Relaxed crystal structures

Ag16Cu8RhP7Se32 (P1), relaxed in r2SCAN:
{"group": "P1", "cell": {"a": 12.02, "b": 11.734, "c": 13.3, "alpha": 115.75, "beta": 116.74, "gamma": 89.33}, "sites": [["Ag", "1a", 0, 0, 0], ["Ag", "1a", 0.1195, 0.426, 0.2393], ["Ag", "1a", -0.0049, -0.0049, 0.4987], ["Ag", "1a", 0.1213, 0.4285, 0.7445], ["Ag", "1a", 0, 0.4961, 0.0045], ["Ag", "1a", 0.1193, 0.9236, 0.2496], ["Ag", "1a", -0.0003, 0.4968, 0.4971], ["Ag", "1a", 0.1208, 0.9288, 0.7525], ["Ag", "1a", 0.5014, -0.016, 0.0052], ["Ag", "1a", 0.6032, 0.4105, 0.232], ["Ag", "1a", 0.4979, -0.0109, 0.5081], ["Ag", "1a", 0.6041, 0.409, 0.7191], ["Ag", "1a", 0.5099, 0.4845, 0.015], ["Ag", "1a", 0.6041, 0.9056, 0.2186], ["Ag", "1a", 0.5073, 0.4826, 0.5063], ["Ag", "1a", 0.6055, 0.9125, 0.724], ["Cu", "1a", 0.2079, 0.2341, -0.027], ["Cu", "1a", 0.2128, 0.2306, 0.4789], ["Cu", "1a", 0.2233, 0.7336, -0.0223], ["Cu", "1a", 0.2127, 0.727, 0.4737], ["Cu", "1a", 0.718, 0.2445, -0.0202], ["Cu", "1a", 0.7257, 0.2537, 0.4844], ["Cu", "1a", 0.7235, 0.7458, -0.0196], ["Cu", "1a", 0.7212, 0.748, 0.4826], ["Rh", "1a", 0.3554, 0.1392, 0.241], ["P", "1a", 0.3588, 0.14, 0.7427], ["P", "1a", 0.3594, 0.6413, 0.2421], ["P", "1a", 0.3598, 0.639, 0.7398], ["P", "1a", 0.8575, 0.1337, 0.2382], ["P", "1a", 0.8565, 0.1355, 0.7378], ["P", "1a", 0.8576, 0.6351, 0.2394], ["P", "1a", 0.8597, 0.637, 0.741], ["Se", "1a", 0.1815, 0.2053, 0.1234], ["Se", "1a", 0.0363, 0.2878, 0.3461], ["Se", "1a", 0.3724, 0.4486, 0.1052], ["Se", "1a", 0.3284, 0.104, 0.3907], ["Se", "1a", 0.1862, 0.1986, 0.6302], ["Se", "1a", 0.0325, 0.2916, 0.842], ["Se", "1a", 0.3715, 0.4471, 0.6011], ["Se", "1a", 0.3332, 0.1108, 0.8895], ["Se", "1a", 0.1889, 0.6991, 0.1261], ["Se", "1a", 0.0363, 0.7891, 0.3476], ["Se", "1a", 0.3749, 0.9415, 0.1018], ["Se", "1a", 0.3348, 0.6061, 0.3869], ["Se", "1a", 0.1889, 0.701, 0.6298], ["Se", "1a", 0.0393, 0.7903, 0.8507], ["Se", "1a", 0.372, 0.9468, 0.6076], ["Se", "1a", 0.3369, 0.6026, 0.8846], ["Se", "1a", 0.6873, 0.1889, 0.1185], ["Se", "1a", 0.5457, 0.2936, 0.3441], ["Se", "1a", 0.885, 0.4466, 0.1119], ["Se", "1a", 0.8147, 0.0957, 0.3714], ["Se", "1a", 0.6879, 0.1888, 0.6152], ["Se", "1a", 0.5374, 0.2915, 0.8409], ["Se", "1a", 0.8901, 0.4513, 0.6122], ["Se", "1a", 0.8165, 0.0983, 0.8729], ["Se", "1a", 0.6892, 0.6894, 0.1175], ["Se", "1a", 0.538, 0.7943, 0.3445], ["Se", "1a", 0.8875, 0.9476, 0.1102], ["Se", "1a", 0.8152, 0.5968, 0.3726], ["Se", "1a", 0.6897, 0.6916, 0.6209], ["Se", "1a", 0.5396, 0.7901, 0.8411], ["Se", "1a", 0.8873, 0.9477, 0.6131], ["Se", "1a", 0.8178, 0.5947, 0.8723]]}

Ag16Cu8IrP7Se32 (P1), relaxed in r2SCAN:
{"group": "P1", "cell": {"a": 12.033, "b": 11.732, "c": 13.302, "alpha": 115.73, "beta": 116.81, "gamma": 89.29}, "sites": [["Ag", "1a", 0, 0, 0], ["Ag", "1a", 0.119, 0.4283, 0.2379], ["Ag", "1a", -0.0023, -0.0034, 0.5012], ["Ag", "1a", 0.1209, 0.4315, 0.742], ["Ag", "1a", 0.0011, 0.4968, 0.0052], ["Ag", "1a", 0.1177, 0.9223, 0.2467], ["Ag", "1a", 0.0018, 0.4985, 0.4991], ["Ag", "1a", 0.1196, 0.9317, 0.749], ["Ag", "1a", 0.5032, -0.013, 0.005], ["Ag", "1a", 0.6047, 0.4146, 0.2327], ["Ag", "1a", 0.4986, -0.0085, 0.5071], ["Ag", "1a", 0.6071, 0.4142, 0.7214], ["Ag", "1a", 0.5096, 0.4867, 0.0141], ["Ag", "1a", 0.6079, 0.9094, 0.2199], ["Ag", "1a", 0.5083, 0.4878, 0.5075], ["Ag", "1a", 0.6067, 0.9172, 0.7252], ["Cu", "1a", 0.2087, 0.2365, -0.0291], ["Cu", "1a", 0.2147, 0.238, 0.4818], ["Cu", "1a", 0.2229, 0.7365, -0.0229], ["Cu", "1a", 0.2139, 0.7302, 0.4741], ["Cu", "1a", 0.7177, 0.2458, -0.0207], ["Cu", "1a", 0.7264, 0.2538, 0.4844], ["Cu", "1a", 0.7233, 0.7473, -0.0199], ["Cu", "1a", 0.7202, 0.7484, 0.4809], ["Ir", "1a", 0.3553, 0.1418, 0.2408], ["P", "1a", 0.3595, 0.1422, 0.7423], ["P", "1a", 0.3595, 0.643, 0.2413], ["P", "1a", 0.3606, 0.6416, 0.7403], ["P", "1a", 0.8586, 0.1373, 0.239], ["P", "1a", 0.8564, 0.1384, 0.7378], ["P", "1a", 0.8581, 0.6377, 0.2396], ["P", "1a", 0.8607, 0.6403, 0.7412], ["Se", "1a", 0.1812, 0.2064, 0.1211], ["Se", "1a", 0.0372, 0.2909, 0.3453], ["Se", "1a", 0.3733, 0.4502, 0.1051], ["Se", "1a", 0.3259, 0.1058, 0.3888], ["Se", "1a", 0.1869, 0.2008, 0.63], ["Se", "1a", 0.0323, 0.2938, 0.8406], ["Se", "1a", 0.3739, 0.45, 0.6024], ["Se", "1a", 0.3333, 0.1118, 0.8883], ["Se", "1a", 0.189, 0.7002, 0.1245], ["Se", "1a", 0.0368, 0.7915, 0.3474], ["Se", "1a", 0.3772, 0.9446, 0.103], ["Se", "1a", 0.3342, 0.6078, 0.3857], ["Se", "1a", 0.1897, 0.7031, 0.6295], ["Se", "1a", 0.0403, 0.7931, 0.8492], ["Se", "1a", 0.373, 0.9492, 0.607], ["Se", "1a", 0.337, 0.6052, 0.8845], ["Se", "1a", 0.688, 0.1927, 0.1198], ["Se", "1a", 0.5459, 0.2965, 0.3454], ["Se", "1a", 0.8842, 0.4489, 0.1113], ["Se", "1a", 0.8179, 0.0993, 0.3733], ["Se", "1a", 0.6874, 0.1922, 0.616], ["Se", "1a", 0.5378, 0.2937, 0.8407], ["Se", "1a", 0.8889, 0.4537, 0.6114], ["Se", "1a", 0.8183, 0.1016, 0.8741], ["Se", "1a", 0.6893, 0.6917, 0.1176], ["Se", "1a", 0.5377, 0.796, 0.3434], ["Se", "1a", 0.8868, 0.9503, 0.1101], ["Se", "1a", 0.8173, 0.5997, 0.3737], ["Se", "1a", 0.6905, 0.6957, 0.6219], ["Se", "1a", 0.54, 0.7924, 0.8409], ["Se", "1a", 0.8853, 0.9499, 0.6118], ["Se", "1a", 0.8208, 0.599, 0.8741]]}

Ag2CuPSe4 (I-4), relaxed in r2SCANh:
{"group": "I-4", "cell": {"a": 5.941, "c": 10.568}, "sites": [["Ag", "2a", 0, 0, 0], ["Ag", "2c", 0, 0.5, 0.25], ["Cu", "2b", 0, 0, 0.5], ["P", "2d", 0, 0.5, 0.75], ["Se", "8g", 0.2009, 0.267, 0.6281]]}
